Relaxed surfaces of Hf2C (P-3m1)

Miller indices refer to the conventional cell with roughly a = 3.3 Å, c = 5.2 Å. A slab's termination, or an adsorbate's site, needn't be the most stable one. Unless it was free, the lattice is the bulk crystal's, which may come from another functional.

A (0001) slab (2 C and 4 Hf atoms), relaxed in RPBE:
6
Lattice="3.3091 0 0 -1.6545 2.8657 0 0 0 22.8913" pbc="T T F"
Hf 1.655 0.955 7.529
C 0 0 8.755
Hf 0 1.91 10.052
Hf 1.655 0.955 12.84
C 0 0 14.137
Hf 0 1.91 15.362

A (0001) slab with H added as an adsorbate (8 C, 1 H and 16 Hf atoms), relaxed in RPBE with the first 12 atoms held:
25
Lattice="6.6181 0 0 -3.3091 5.7315 0 0 0 22.8913" pbc="T T F"
Hf 1.655 0.955 6.279
Hf 4.964 0.955 6.279
Hf 0 3.821 6.279
Hf 3.309 3.821 6.279
C 0 0 7.505
C 3.309 0 7.505
C -1.655 2.866 7.505
C 1.655 2.866 7.505
Hf 0 1.91 8.802
Hf 3.309 1.91 8.802
Hf -1.655 4.776 8.802
Hf 1.655 4.776 8.802
Hf 1.634 0.943 11.578
Hf 4.943 0.948 11.585
Hf -0.024 3.807 11.585
Hf 3.292 3.807 11.585
C 1.633 2.851 12.885
C 4.942 2.854 12.877
C -0.023 5.721 12.885
C 3.29 5.721 12.883
Hf -0.016 1.895 14.103
Hf 3.282 1.895 14.104
Hf -1.676 4.77 14.103
Hf 1.634 4.764 14.088
H 1.631 0.942 15.099

A (0001) slab with H added as an adsorbate (8 C, 1 H and 16 Hf atoms), relaxed in RPBE with the first 12 atoms held:
25
Lattice="6.6181 0 0 -3.3091 5.7315 0 0 0 22.8913" pbc="T T F"
Hf 1.655 0.955 6.279
Hf 4.964 0.955 6.279
Hf 0 3.821 6.279
Hf 3.309 3.821 6.279
C 0 0 7.505
C 3.309 0 7.505
C -1.655 2.866 7.505
C 1.655 2.866 7.505
Hf 0 1.91 8.802
Hf 3.309 1.91 8.802
Hf -1.655 4.776 8.802
Hf 1.655 4.776 8.802
Hf 1.659 0.958 11.588
Hf 4.959 0.958 11.588
Hf 0 3.821 11.607
Hf 3.309 3.815 11.588
C 0 0 12.796
C -1.647 2.87 12.905
C 1.647 2.87 12.905
C 0 5.722 12.905
Hf 0 1.855 14.12
Hf 3.309 1.91 14.108
Hf -1.703 4.804 14.12
Hf 1.703 4.804 14.12
H 0 0 15.305
